Relaxed structures from a DFT study of Si substituting for Al at the coincidence interface of NiAl(110) with O-terminated α-quartz SiO2(0001)

They can include metastable forms and reference structures, such as a clean host or a free molecule. Learned potentials proposed many of the starting structures, and made any amorphous part.

A periodic cell (Al91Ni92O96Si41), relaxed in r2SCAN with the first 54 atoms held:
320
Lattice="8.5906 0 0 0 20.2483 0 -0.2055 -1.1179 22.9978" pbc="T T T"
Al 0.323 1.729 0.011
Al 5.979 9.548 0.025
Al 0.394 13.598 -0.001
Ni 4.376 11.595 0.145
Ni 4.623 15.631 0.084
Ni 7.573 15.771 0.084
Al 6.074 5.73 0.183
Ni 1.766 19.882 0.2
Ni 4.412 19.917 0.238
Ni 7.407 20.069 0.189
Ni 7.306 3.6 0.286
Ni 2.131 4.267 0.263
Ni 1.568 7.398 0.301
Ni 7.726 11.599 0.334
Ni 4.506 3.777 0.377
Ni 7.671 7.635 0.387
Ni 3.167 9.546 0.438
Ni 1.755 11.624 0.533
O 2.204 10.683 20.132
Si 1.721 12.199 20.113
Si 6.151 -0.818 20.418
Si 1.805 7.101 20.401
Si 5.924 9.851 20.381
Si 6.051 14.707 20.443
Si 1.688 17.089 20.406
Si 5.831 4.633 20.533
Si 1.35 2.234 20.606
O 5.475 0.411 21.19
O 1.165 8.38 21.202
O 6.087 8.532 21.294
O 2.344 15.921 21.348
O 1.01 3.581 21.419
O 5.422 11.062 21.354
O 6.557 13.489 21.383
O 5.229 15.69 21.448
O 6.41 18.176 21.432
O 2.326 6.003 21.451
Al 2.36 9.73 21.535
O 0.728 17.831 21.503
O 6.87 3.853 21.569
O 1.46 12.817 21.64
O 1.416 0.973 21.668
O 4.889 5.296 21.715
Al -0.101 4.444 22.546
Al 3.287 5 22.596
Al 5.874 12.322 22.563
Al 5.809 16.915 22.613
Al 5.644 0.659 22.918
Al 0.334 8.46 22.94
Al 3.006 16.685 22.894
Al 0.069 16.781 22.876
Al 2.833 0.674 22.972
Al 2.891 12.56 22.989
Ni 1.487 14.754 22.977
Ni 4.698 13.732 1.823
Ni 4.658 17.79 1.839
Ni 7.377 17.813 1.776
Ni 7.426 13.736 1.916
Al 3.171 15.745 1.941
Ni 1.736 17.769 1.907
Ni 7.424 1.651 2.009
Al 0.363 3.654 2.036
Al 0.329 15.735 1.969
Al 6.059 15.76 1.973
Al 0.27 19.821 2.047
Ni 1.72 1.559 2.067
Ni 4.566 1.609 2.076
Ni 4.497 5.672 2.067
Ni 7.555 5.652 2.066
Al 6.009 7.648 2.086
Al 3.199 7.734 2.055
Ni 7.481 9.662 2.057
Al 6.046 11.709 2.067
Ni 1.756 13.705 2.098
Al 3.122 19.813 2.123
Al 6.002 19.864 2.06
Al 6.001 3.66 2.204
Ni 1.768 5.701 2.183
Ni 4.722 9.707 2.19
Al 3.269 11.687 2.25
Al 3.116 3.592 2.253
Al 0.371 7.697 2.267
Ni 1.69 9.72 2.311
Al 0.283 11.717 2.318
Al 0.268 17.768 3.932
Al 6.031 13.744 4.039
Ni 1.751 15.748 3.96
Ni 4.618 15.77 3.969
Ni 7.457 15.754 3.995
Al 3.186 17.771 3.951
Al 6.037 17.789 3.959
Al 0.282 1.59 4.099
Al 3.139 1.579 4.144
Al 6.034 1.596 4.11
Ni 7.495 3.617 4.113
Al 0.317 5.641 4.144
Al 6.034 5.633 4.111
Ni 7.442 7.646 4.109
Ni 4.609 7.652 4.083
Al 0.297 13.75 4.113
Al 3.218 13.745 4.081
Ni 1.689 19.804 4.08
Ni 4.594 19.803 4.058
Ni 7.46 19.808 4.059
Ni 1.683 3.61 4.182
Ni 4.591 3.61 4.173
Al 3.165 5.641 4.167
Ni 1.799 7.68 4.168
Al 0.286 9.699 4.217
Al 3.213 9.694 4.199
Al 6.069 9.686 4.162
Ni 1.775 11.714 4.238
Ni 4.663 11.71 4.216
Ni 7.422 11.744 4.219
Ni 1.723 17.789 5.9
Al 0.353 15.748 6.048
Al 6.029 15.748 6.01
Al 3.14 15.757 6.039
Ni 4.595 17.795 6.034
Ni 7.46 17.759 6.022
Al 6.031 19.819 6.047
Ni 7.491 5.639 6.142
Al 6.033 7.646 6.134
Al 0.294 19.803 6.112
Al 3.136 19.818 6.088
Ni 1.68 1.578 6.201
Ni 4.607 1.603 6.152
Ni 7.479 1.573 6.186
Al 0.301 3.617 6.218
Al 3.122 3.604 6.175
Al 6.069 3.597 6.183
Ni 4.611 5.6 6.157
Ni 1.714 5.662 6.178
Al 0.31 7.676 6.159
Al 3.2 7.66 6.154
Ni 1.747 9.713 6.217
Ni 4.635 9.682 6.218
Ni 7.465 9.693 6.183
Al 0.298 11.726 6.242
Al 3.207 11.718 6.218
Al 6.052 11.736 6.243
Ni 1.77 13.719 6.154
Ni 4.615 13.747 6.157
Ni 7.459 13.753 6.174
Si 6.023 17.758 7.88
Ni 4.552 15.825 8.001
Ni 7.512 15.805 7.995
Al 0.362 17.768 7.972
Al 3.076 17.795 7.977
Ni 4.608 19.74 8.035
Al 3.158 1.555 8.12
Ni 4.538 3.591 8.15
Al 3.157 5.63 8.145
Al 6.086 5.618 8.11
Ni 1.791 7.681 8.128
Ni 7.442 7.673 8.13
Ni 7.408 19.735 8.089
Al 6.044 1.526 8.166
Al 0.285 5.682 8.228
Ni 4.606 7.651 8.155
Al 0.293 9.692 8.202
Al 3.19 9.681 8.191
Al 6.071 9.697 8.173
Al 3.225 13.743 8.2
Al 0.355 13.754 8.153
Al 5.97 13.811 8.24
Ni 1.714 19.828 8.236
Al 0.269 1.552 8.251
Ni 1.721 3.61 8.308
Ni 7.553 3.6 8.277
Ni 1.796 11.737 8.26
Ni 4.629 11.703 8.264
Ni 7.41 11.766 8.346
Ni 1.789 15.717 8.3
Ni 4.674 17.748 9.687
Ni 7.337 17.793 9.704
Ni 6.065 15.752 9.894
Ni 4.565 1.582 10.009
Ni 1.774 5.644 10.029
Ni 4.667 5.697 9.964
Ni 4.674 9.651 10.023
Ni 7.503 13.796 9.953
Ni 1.677 17.811 9.959
Ni 1.826 1.566 10.063
Al 5.97 3.606 10.077
Ni 7.397 5.602 10.144
Ni 0.332 7.634 10.057
Ni 7.451 9.604 10.096
Ni 1.726 9.714 10.054
Ni 1.79 13.668 10.102
Ni 5.928 -0.489 10.196
Ni 7.374 1.646 10.16
Al 6.08 7.666 10.221
Al 0.065 -0.444 10.328
Al 3.256 11.63 10.345
Al 0.312 11.754 10.327
Al 0.216 15.882 10.303
Al 3.136 7.673 10.414
Al 3.316 15.845 10.35
Al 3.326 19.715 10.387
Al 3.244 3.662 10.493
Al 0.391 3.583 10.61
Al 6.043 11.74 10.566
O 4.566 12.357 11.621
O 3.164 14.56 11.643
O 7.635 11.298 11.696
Al 6.005 17.507 11.664
O 0.197 15.364 12.011
Al 5.538 0.87 12.119
Al 0.943 8.036 12.206
Al 1.382 18.378 12.178
O 0.309 -0.43 12.3
O 3.631 4.142 12.262
O 0.646 4.183 12.311
Al 5.272 5.393 12.283
O 7.079 5.598 12.298
O 2.77 7.956 12.291
Si 3.948 13.528 12.643
O 2.921 19.215 12.551
O 7.109 1.449 12.661
O 4.612 17.177 12.693
O 7.233 17.39 12.894
O 0.473 9.432 13.097
O 4.445 1.724 13.16
Si 8.355 5.189 13.179
O 4.99 6.846 13.159
Si 8.155 10.733 13.178
Si 8.215 16.196 13.235
Si 8.286 0.653 13.379
Si 4.029 18.437 13.444
Si 4.01 3.184 13.521
Si 3.83 7.832 13.54
O 5.137 14.286 13.468
O 0.634 6.609 13.691
O 2.96 12.734 13.695
O 0.997 17.247 13.681
O 5.25 19.524 13.726
O 0.409 11.969 13.817
O 0.812 1.681 13.925
O 5.298 4.187 13.944
O 4.425 9.272 13.986
O 6.816 10.406 13.997
O 7.569 15.191 14.34
O 7.799 4.597 14.6
O 7.667 -0.17 14.654
O 2.928 3.1 14.712
Si 1.767 12.19 14.68
O 2.99 7.191 14.768
Si 6.093 14.601 14.756
O 3.305 17.94 14.811
Si 5.712 9.662 14.888
Si 6.171 -0.582 15.096
Si 1.824 17.394 15.136
Si 1.733 2.101 15.178
Si 6.322 4.408 15.225
Si 1.46 6.946 15.159
O 2.04 10.781 15.457
O 6.248 13.2 15.54
O 6.295 8.321 15.594
O 1.727 15.919 15.696
O 2.227 0.706 15.825
O 0.946 8.319 15.84
O 1.517 13.308 15.821
O 5.447 15.699 15.765
O 6.134 18.264 15.854
O 5.476 0.569 15.976
O 5.846 5.714 16.027
O 5.285 10.729 16.01
O 6.227 3.096 16.128
O 1.404 5.659 16.113
O 1.153 18.492 16.091
O 0.97 2.981 16.306
Si 1.549 9.676 16.552
Si 5.73 12.14 16.648
Si 6.059 7.173 16.704
Si 1.575 14.656 16.689
Si 5.756 16.961 16.735
Si 1.714 -0.427 16.857
Si 5.679 1.825 16.962
Si 1.237 4.37 17.09
O 2.833 9.268 17.437
O 4.398 12.66 17.386
O 0.364 10.267 17.484
O 0.202 14.781 17.535
O 4.257 2.203 17.632
O 7.39 7.07 17.626
O 4.761 7.5 17.596
O 2.879 14.738 17.633
O 4.408 17.215 17.603
O 0.469 0.129 17.695
O 6.93 11.943 17.692
O 7.057 16.726 17.669
O 2.988 -0.808 17.754
O -0.116 4.64 17.946
O 2.577 4.22 18.019
O 6.759 1.434 18.073
Si 3.863 8.548 18.443
Si 3.843 13.735 18.444
Si 8.053 11.14 18.512
Si 8.144 15.893 18.522
Si 3.874 18.389 18.596
Si 3.601 3.173 18.744
Si 7.952 5.988 18.685
Si 8.042 0.762 18.764
O 0.805 16.75 19.088
O 4.816 9.604 19.201
O 0.371 12.282 19.234
O 5.109 14.418 19.16
O 5.212 19.064 19.155
O 0.65 6.564 19.433
O 0.18 1.962 19.547
O 4.846 3.885 19.507
O 3.047 7.69 19.553
O 7.33 10.213 19.624
O 2.929 13.097 19.584
O 6.741 5.65 19.695
O 7.592 -0.399 19.783
O 2.766 2.322 19.831
O 7.417 15.315 19.83
O 2.962 17.905 19.832

A periodic cell (Al91Ni92O96Si41), relaxed in r2SCAN with the first 54 atoms held:
320
Lattice="8.5906 0 0 0 20.2483 0 -0.2055 -1.1179 22.9978" pbc="T T T"
Al 0.323 1.729 0.011
Al 5.979 9.548 0.025
Al 0.394 13.598 -0.001
Ni 4.376 11.595 0.145
Ni 4.623 15.631 0.084
Ni 7.573 15.771 0.084
Al 6.074 5.73 0.183
Ni 1.766 19.882 0.2
Ni 4.412 19.917 0.238
Ni 7.407 20.069 0.189
Ni 7.306 3.6 0.286
Ni 2.131 4.267 0.263
Ni 1.568 7.398 0.301
Ni 7.726 11.599 0.334
Ni 4.506 3.777 0.377
Ni 7.671 7.635 0.387
Ni 3.167 9.546 0.438
Ni 1.755 11.624 0.533
O 2.204 10.683 20.132
Si 1.721 12.199 20.113
Si 6.151 -0.818 20.418
Si 1.805 7.101 20.401
Si 5.924 9.851 20.381
Si 6.051 14.707 20.443
Si 1.688 17.089 20.406
Si 5.831 4.633 20.533
Si 1.35 2.234 20.606
O 5.475 0.411 21.19
O 1.165 8.38 21.202
O 6.087 8.532 21.294
O 2.344 15.921 21.348
O 1.01 3.581 21.419
O 5.422 11.062 21.354
O 6.557 13.489 21.383
O 5.229 15.69 21.448
O 6.41 18.176 21.432
O 2.326 6.003 21.451
Al 2.36 9.73 21.535
O 0.728 17.831 21.503
O 6.87 3.853 21.569
O 1.46 12.817 21.64
O 1.416 0.973 21.668
O 4.889 5.296 21.715
Al -0.101 4.444 22.546
Al 3.287 5 22.596
Al 5.874 12.322 22.563
Al 5.809 16.915 22.613
Al 5.644 0.659 22.918
Al 0.334 8.46 22.94
Al 3.006 16.685 22.894
Al 0.069 16.781 22.876
Al 2.833 0.674 22.972
Al 2.891 12.56 22.989
Ni 1.487 14.754 22.977
Ni 4.699 13.728 1.829
Ni 4.662 17.792 1.838
Ni 7.377 17.812 1.774
Ni 7.429 13.736 1.917
Al 3.176 15.745 1.941
Ni 1.738 17.77 1.901
Ni 7.425 1.647 2.01
Al 0.363 3.652 2.047
Al 3.205 7.729 2.048
Ni 7.486 9.659 2.047
Al 0.331 15.735 1.966
Al 6.058 15.759 1.975
Al 0.271 19.821 2.047
Ni 1.721 1.556 2.067
Ni 4.569 1.608 2.083
Ni 7.553 5.647 2.077
Ni 4.502 5.669 2.071
Al 6.013 7.643 2.084
Al 6.051 11.708 2.058
Ni 1.759 13.706 2.095
Al 3.125 19.813 2.123
Al 6.004 19.863 2.061
Al 6.005 3.656 2.211
Ni 1.774 5.696 2.192
Ni 4.729 9.704 2.178
Al 3.27 11.684 2.241
Al 3.117 3.589 2.258
Al 0.373 7.686 2.267
Ni 1.689 9.713 2.301
Al 0.286 11.715 2.313
Al 0.275 17.766 3.918
Al 3.187 17.767 3.94
Al 6.04 13.749 4.041
Ni 1.754 15.745 3.953
Ni 4.625 15.769 3.982
Ni 7.462 15.751 3.995
Al 6.042 17.784 3.961
Al 0.286 1.591 4.1
Al 3.142 1.575 4.147
Al 6.037 1.589 4.118
Ni 7.495 3.618 4.14
Al 6.032 5.625 4.123
Ni 4.613 7.65 4.074
Ni 7.443 7.634 4.106
Al 6.075 9.681 4.14
Al 0.303 13.745 4.108
Al 3.222 13.743 4.075
Ni 1.691 19.806 4.077
Ni 4.602 19.794 4.06
Ni 7.461 19.807 4.063
Ni 1.695 3.609 4.204
Ni 4.591 3.597 4.186
Al 0.325 5.635 4.16
Al 3.175 5.632 4.179
Ni 1.815 7.674 4.161
Al 0.292 9.69 4.2
Al 3.224 9.691 4.177
Ni 1.782 11.71 4.223
Ni 4.676 11.72 4.191
Ni 7.426 11.74 4.206
Ni 1.726 17.787 5.888
Al 0.361 15.736 6.038
Al 3.144 15.746 6.029
Al 6.041 15.751 6.043
Ni 4.578 17.787 5.995
Ni 7.495 17.752 5.979
Al 6.024 7.628 6.127
Al 0.327 7.662 6.135
Ni 7.461 9.669 6.146
Ni 4.627 13.74 6.148
Al 0.296 19.802 6.111
Al 3.141 19.814 6.082
Al 6.038 19.798 6.079
Ni 1.692 1.579 6.201
Ni 4.607 1.588 6.153
Ni 7.477 1.571 6.177
Al 0.306 3.615 6.236
Al 3.138 3.6 6.212
Al 6.061 3.591 6.207
Ni 4.607 5.588 6.186
Ni 7.482 5.63 6.164
Ni 1.746 5.654 6.205
Al 3.221 7.649 6.156
Ni 1.768 9.702 6.178
Ni 4.655 9.682 6.176
Al 0.298 11.711 6.221
Al 3.226 11.711 6.194
Al 6.065 11.731 6.231
Ni 1.777 13.696 6.153
Ni 7.467 13.74 6.165
Ni 4.497 15.779 8.021
Ni 7.595 15.751 8.022
Al 6.035 17.746 7.961
Al 0.362 17.758 7.952
Al 3.092 17.783 7.951
Al 3.156 1.562 8.137
Ni 7.446 7.643 8.072
Ni 1.815 7.683 8.111
Al 0.292 9.684 8.136
Al 3.232 9.678 8.137
Al 6.085 9.687 8.141
Al 0.368 13.714 8.143
Ni 4.559 19.772 8.055
Ni 7.469 19.769 8.132
Al 6.058 1.515 8.167
Al 0.268 1.561 8.235
Ni 4.558 3.589 8.228
Al 3.195 5.622 8.223
Al 6.055 5.607 8.153
Al 0.317 5.68 8.211
Ni 4.616 7.626 8.2
Ni 1.807 11.72 8.214
Ni 4.65 11.7 8.249
Al 3.229 13.715 8.19
Al 5.975 13.819 8.237
Ni 1.724 19.811 8.207
Ni 7.534 3.604 8.301
Ni 1.788 15.694 8.273
Ni 1.719 3.602 8.357
Ni 7.405 11.76 8.363
Ni 6.08 15.819 9.844
Ni 4.551 17.729 9.761
Ni 7.479 17.797 9.786
Ni 7.517 13.812 9.938
Ni 1.696 17.785 9.948
Ni 1.778 1.505 10.045
Ni 4.603 1.533 10.007
Ni 1.756 5.653 10.049
Ni 0.331 7.67 10.011
Ni 7.503 9.635 10.044
Ni 4.695 9.661 9.999
Ni 1.747 9.771 9.96
Ni 7.457 5.64 10.082
Ni 1.79 13.653 10.084
Ni 7.386 1.607 10.183
Al 5.991 3.584 10.152
Ni 4.719 5.677 10.187
Al 6.14 7.715 10.156
Ni 5.932 19.687 10.175
Al 0.135 -0.44 10.339
Al 3.266 11.634 10.332
Al 0.317 11.741 10.349
Al 0.26 15.847 10.316
Al 3.297 15.791 10.346
Al 3.201 3.573 10.436
Al 3.132 7.697 10.38
Al 3.315 19.72 10.447
Al 0.33 3.571 10.57
Al 6.062 11.722 10.6
O 4.559 12.344 11.627
O 3.156 14.538 11.658
Al 6.019 17.492 11.656
O 7.614 11.48 11.776
Al 1.096 8.672 11.921
O 0.201 15.327 12.023
Al 5.563 0.876 12.112
O 3.16 3.762 12.182
O 0.463 4.208 12.241
Si 5.457 5.715 12.249
Al 1.392 18.334 12.172
O 0.36 -0.456 12.321
O 2.759 8.026 12.308
O 7.084 5.838 12.448
O 7.194 1.417 12.522
O 2.944 19.193 12.511
Si 3.936 13.506 12.658
O 4.639 17.155 12.705
O 7.257 17.379 12.882
O 4.996 6.947 13.195
O 0.429 9.588 13.189
Si 8.219 16.173 13.236
O 4.629 1.773 13.254
Si 8.346 5.198 13.259
Si 8.088 10.883 13.255
Si 8.327 0.66 13.355
Si 3.922 3.167 13.424
Si 4.048 18.427 13.427
O 5.126 14.262 13.483
Si 3.764 7.886 13.584
O 5.148 4.366 13.722
O 2.935 12.719 13.703
O 1.014 17.218 13.675
O 5.261 19.522 13.704
O 0.833 1.702 13.918
O 0.632 6.434 13.895
O 0.343 12.085 13.947
O 6.733 10.486 14.016
O 4.373 9.306 14.05
O 7.561 15.185 14.347
O 7.666 4.446 14.544
O 7.648 -0.11 14.631
O 2.978 3.076 14.741
Si 1.76 12.215 14.733
O 2.998 7.155 14.791
Si 6.088 14.588 14.765
O 3.306 17.958 14.794
Si 5.681 9.693 14.928
Si 6.175 -0.592 15.079
Si 6.156 4.415 15.094
Si 1.834 17.396 15.13
Si 1.753 2.112 15.184
Si 1.467 6.898 15.228
O 2.026 10.784 15.468
O 6.29 8.342 15.591
O 6.253 13.188 15.55
O 1.755 15.927 15.706
O 2.226 0.703 15.819
O 5.442 15.682 15.778
O 6.177 18.229 15.794
O 5.776 5.739 15.919
O 0.969 8.306 15.864
O 1.594 13.32 15.897
O 5.456 0.493 16.018
O 5.932 3.09 15.954
O 5.267 10.73 16.08
O 1.148 18.495 16.072
O 0.982 2.993 16.307
O 1.47 5.681 16.278
Si 1.542 9.673 16.562
Si 6.039 7.16 16.668
Si 5.718 12.157 16.677
Si 1.591 14.688 16.726
Si 5.759 16.966 16.718
Si 1.698 -0.423 16.848
Si 5.622 1.819 16.912
Si 1.25 4.344 17.156
O 4.378 12.709 17.375
O 2.83 9.286 17.454
O 0.346 10.273 17.48
O 0.194 14.807 17.53
O 7.374 6.993 17.574
O 4.758 7.5 17.582
O 4.405 17.255 17.562
O 0.438 0.135 17.659
O 4.239 2.123 17.686
O 6.91 11.967 17.73
O 2.867 14.801 17.703
O 7.039 16.741 17.682
O 2.953 -0.803 17.771
O 6.812 1.564 17.961
O -0.114 4.591 18.005
O 2.578 4.16 18.089
Si 3.863 8.545 18.441
Si 8.047 11.148 18.519
Si 3.835 13.761 18.46
Si 8.134 15.909 18.527
Si 3.865 18.397 18.588
Si 8.024 0.812 18.712
Si 7.949 5.968 18.685
Si 3.617 3.121 18.787
O 0.794 16.767 19.091
O 4.821 9.597 19.201
O 0.374 12.288 19.233
O 5.113 14.427 19.161
O 5.2 19.065 19.162
O 0.638 6.582 19.429
O 0.205 1.972 19.519
O 4.87 3.854 19.511
O 3.05 7.684 19.552
O 7.333 10.215 19.632
O 2.937 13.093 19.595
O 7.55 -0.342 19.732
O 6.731 5.663 19.702
O 7.418 15.317 19.835
O 2.97 17.887 19.825
O 2.798 2.288 19.895

A periodic cell (Al92Ni92O96Si40), relaxed in r2SCAN with the first 54 atoms held:
320
Lattice="8.5906 0 0 0 20.2483 0 -0.2055 -1.1179 22.9978" pbc="T T T"
Al 0.323 1.729 0.011
Al 5.979 9.548 0.025
Al 0.394 13.598 -0.001
Ni 4.376 11.595 0.145
Ni 4.623 15.631 0.084
Ni 7.573 15.771 0.084
Al 6.074 5.73 0.183
Ni 1.766 19.882 0.2
Ni 4.412 19.917 0.238
Ni 7.407 20.069 0.189
Ni 7.306 3.6 0.286
Ni 2.131 4.267 0.263
Ni 1.568 7.398 0.301
Ni 7.726 11.599 0.334
Ni 4.506 3.777 0.377
Ni 7.671 7.635 0.387
Ni 3.167 9.546 0.438
Ni 1.755 11.624 0.533
O 2.204 10.683 20.132
Si 1.721 12.199 20.113
Si 6.151 -0.818 20.418
Si 1.805 7.101 20.401
Si 5.924 9.851 20.381
Si 6.051 14.707 20.443
Si 1.688 17.089 20.406
Si 5.831 4.633 20.533
Si 1.35 2.234 20.606
O 5.475 0.411 21.19
O 1.165 8.38 21.202
O 6.087 8.532 21.294
O 2.344 15.921 21.348
O 1.01 3.581 21.419
O 5.422 11.062 21.354
O 6.557 13.489 21.383
O 5.229 15.69 21.448
O 6.41 18.176 21.432
O 2.326 6.003 21.451
Al 2.36 9.73 21.535
O 0.728 17.831 21.503
O 6.87 3.853 21.569
O 1.46 12.817 21.64
O 1.416 0.973 21.668
O 4.889 5.296 21.715
Al -0.101 4.444 22.546
Al 3.287 5 22.596
Al 5.874 12.322 22.563
Al 5.809 16.915 22.613
Al 5.644 0.659 22.918
Al 0.334 8.46 22.94
Al 3.006 16.685 22.894
Al 0.069 16.781 22.876
Al 2.833 0.674 22.972
Al 2.891 12.56 22.989
Ni 1.487 14.754 22.977
Ni 4.697 13.731 1.826
Ni 4.661 17.79 1.836
Ni 7.375 17.811 1.774
Ni 7.426 13.737 1.918
Al 3.175 15.745 1.942
Ni 1.737 17.769 1.903
Ni 7.423 1.647 2.01
Al 0.362 3.651 2.042
Al 0.329 15.735 1.968
Al 6.057 15.759 1.975
Al 0.269 19.821 2.047
Ni 1.72 1.555 2.067
Ni 4.567 1.607 2.08
Ni 7.554 5.649 2.071
Ni 4.497 5.67 2.069
Al 6.009 7.645 2.082
Al 3.2 7.731 2.05
Ni 7.483 9.661 2.05
Al 6.048 11.709 2.062
Ni 1.758 13.707 2.095
Al 3.125 19.813 2.124
Al 6.002 19.862 2.062
Al 6.002 3.656 2.208
Ni 1.769 5.697 2.187
Ni 4.725 9.706 2.18
Al 3.269 11.685 2.245
Al 3.115 3.589 2.256
Al 0.372 7.691 2.265
Ni 1.687 9.716 2.304
Al 0.284 11.717 2.314
Al 0.271 17.766 3.919
Al 3.186 17.768 3.941
Al 6.033 13.747 4.043
Ni 1.752 15.745 3.954
Ni 4.621 15.768 3.981
Ni 7.457 15.751 3.997
Al 6.037 17.785 3.962
Al 0.281 1.589 4.1
Al 3.14 1.577 4.146
Al 6.035 1.59 4.117
Ni 7.493 3.615 4.129
Al 6.033 5.627 4.114
Ni 4.608 7.646 4.073
Ni 7.442 7.639 4.103
Al 6.07 9.681 4.145
Al 0.299 13.746 4.109
Al 3.219 13.742 4.078
Ni 1.687 19.805 4.077
Ni 4.6 19.8 4.067
Ni 7.457 19.805 4.066
Ni 1.684 3.607 4.195
Ni 4.591 3.603 4.179
Al 0.318 5.637 4.152
Al 3.165 5.634 4.173
Ni 1.802 7.676 4.162
Al 0.287 9.693 4.205
Al 3.217 9.69 4.182
Ni 1.777 11.711 4.228
Ni 4.669 11.711 4.204
Ni 7.422 11.741 4.209
Ni 1.722 17.787 5.886
Al 0.357 15.738 6.04
Al 3.14 15.748 6.032
Al 6.035 15.753 6.046
Ni 4.573 17.791 6
Ni 7.49 17.752 5.979
Al 6.027 7.632 6.122
Al 0.313 7.665 6.148
Al 3.206 7.651 6.146
Al 0.292 19.803 6.114
Al 3.136 19.818 6.083
Al 6.034 19.803 6.084
Ni 1.678 1.58 6.198
Ni 4.609 1.601 6.156
Ni 7.477 1.572 6.186
Al 0.299 3.617 6.236
Al 3.124 3.603 6.189
Al 6.067 3.593 6.194
Ni 4.611 5.591 6.164
Ni 7.487 5.634 6.155
Ni 1.717 5.657 6.196
Ni 1.754 9.702 6.19
Ni 4.646 9.675 6.187
Ni 7.457 9.673 6.156
Al 0.292 11.714 6.227
Al 3.217 11.71 6.202
Al 6.058 11.732 6.237
Ni 1.771 13.698 6.154
Ni 4.62 13.739 6.153
Ni 7.461 13.742 6.167
Ni 4.49 15.783 8.027
Ni 7.591 15.755 8.023
Al 0.357 17.764 7.952
Al 3.084 17.787 7.955
Al 6.032 17.751 7.964
Al 3.15 1.569 8.123
Al 6.071 5.609 8.13
Ni 7.424 7.649 8.103
Ni 1.807 7.685 8.114
Al 3.219 9.68 8.148
Al 6.072 9.689 8.147
Al 0.361 13.716 8.147
Ni 4.55 19.776 8.058
Ni 7.467 19.778 8.135
Al 6.05 1.519 8.175
Ni 4.55 3.585 8.173
Al 3.169 5.625 8.162
Al 0.289 5.684 8.243
Ni 4.609 7.642 8.156
Al 0.28 9.684 8.151
Ni 1.798 11.719 8.226
Al 3.22 13.718 8.194
Al 5.969 13.823 8.241
Ni 1.72 19.822 8.219
Al 0.27 1.568 8.25
Ni 1.717 3.61 8.342
Ni 7.538 3.605 8.309
Ni 4.64 11.705 8.254
Ni 1.781 15.697 8.278
Ni 7.395 11.759 8.369
Ni 6.078 15.828 9.845
Ni 4.547 17.738 9.763
Ni 7.476 17.813 9.79
Ni 7.512 13.812 9.941
Ni 4.572 1.552 10.008
Ni 1.789 5.656 10.033
Ni 4.664 5.684 10.017
Ni 0.333 7.66 10.018
Ni 7.472 9.605 10.049
Ni 4.684 9.662 10.003
Ni 1.731 9.751 9.974
Ni 1.686 17.794 9.95
Ni 1.812 1.54 10.054
Al 5.958 3.604 10.126
Ni 1.782 13.649 10.091
Ni 7.372 1.631 10.189
Ni 7.393 5.634 10.155
Al 6.076 7.688 10.203
Ni 5.922 19.703 10.173
Al 0.132 -0.414 10.339
Al 3.255 11.629 10.339
Al 3.288 15.798 10.349
Al 0.25 15.855 10.317
Al 3.15 7.691 10.411
Al 0.305 11.729 10.351
Al 3.221 3.616 10.477
Al 3.306 19.726 10.454
Al 0.358 3.581 10.589
Al 6.053 11.713 10.607
O 4.554 12.345 11.628
O 3.153 14.54 11.657
Al 6.013 17.501 11.658
O 7.606 11.478 11.773
Al 1.074 8.609 11.96
O 0.194 15.332 12.023
Al 5.541 0.879 12.109
O 3.382 3.98 12.22
Al 1.374 18.344 12.174
O 0.344 -0.44 12.314
O 0.593 4.17 12.266
Al 5.411 5.535 12.287
O 7.174 5.748 12.305
O 2.759 8.043 12.304
O 7.163 1.428 12.544
O 2.931 19.196 12.511
Si 3.933 13.509 12.659
O 4.629 17.163 12.701
O 7.249 17.383 12.883
O 5.011 6.974 13.121
O 4.549 1.754 13.22
Si 8.399 5.203 13.203
O 0.419 9.589 13.184
Si 8.212 16.177 13.237
Si 8.082 10.885 13.255
Si 8.306 0.665 13.358
Si 4.037 18.432 13.428
Si 3.962 3.19 13.474
O 5.123 14.266 13.482
Si 3.805 7.881 13.563
O 2.933 12.724 13.703
O 1.003 17.226 13.678
O 5.249 19.527 13.709
O 5.223 4.292 13.828
O 0.667 6.474 13.834
O 0.814 1.701 13.924
O 0.344 12.088 13.938
O 4.367 9.324 14.048
O 6.731 10.5 14.023
O 7.556 15.189 14.347
O 7.736 4.496 14.535
O 7.643 -0.123 14.63
O 2.954 3.086 14.734
Si 1.757 12.215 14.731
O 3.023 7.165 14.78
Si 6.083 14.591 14.767
O 3.298 17.96 14.793
Si 5.674 9.697 14.925
Si 6.164 -0.584 15.083
Si 6.253 4.413 15.145
Si 1.827 17.397 15.132
Si 1.738 2.114 15.185
Si 1.489 6.907 15.191
O 2.022 10.787 15.467
O 6.29 8.351 15.593
O 6.249 13.194 15.553
O 1.751 15.926 15.703
O 2.217 0.705 15.819
O 0.978 8.303 15.849
O 5.438 15.69 15.776
O 6.158 18.243 15.809
O 1.589 13.32 15.895
O 5.457 0.523 16.006
O 6.071 3.092 16.025
O 5.839 5.733 15.963
O 5.265 10.733 16.083
O 1.146 18.495 16.079
O 1.47 5.678 16.232
O 0.977 2.99 16.316
Si 1.541 9.668 16.555
Si 6.054 7.176 16.678
Si 5.718 12.157 16.678
Si 1.588 14.687 16.725
Si 5.754 16.969 16.723
Si 1.699 -0.422 16.851
Si 5.644 1.824 16.933
Si 1.245 4.361 17.136
O 4.378 12.711 17.377
O 2.827 9.289 17.456
O 0.343 10.268 17.475
O 0.192 14.808 17.53
O 7.379 7.046 17.607
O 4.758 7.502 17.579
O 4.401 17.247 17.573
O 0.443 0.131 17.672
O 4.242 2.162 17.66
O 6.912 11.969 17.73
O 2.864 14.8 17.703
O 7.039 16.742 17.68
O 2.961 -0.8 17.767
O 6.783 1.509 18.017
O -0.123 4.62 17.976
O 2.567 4.181 18.083
Si 3.863 8.546 18.438
Si 8.048 11.144 18.514
Si 3.833 13.762 18.461
Si 8.133 15.91 18.526
Si 3.866 18.399 18.591
Si 8.029 0.792 18.736
Si 7.946 5.984 18.684
Si 3.608 3.139 18.775
O 0.795 16.766 19.091
O 4.819 9.597 19.203
O 0.377 12.285 19.23
O 5.112 14.429 19.162
O 5.203 19.067 19.159
O 0.64 6.572 19.437
O 0.195 1.968 19.531
O 4.861 3.861 19.515
O 3.049 7.685 19.552
O 7.333 10.216 19.632
O 2.937 13.095 19.598
O 6.732 5.659 19.7
O 7.569 -0.366 19.757
O 7.418 15.319 19.836
O 2.967 17.894 19.828
O 2.789 2.292 19.876
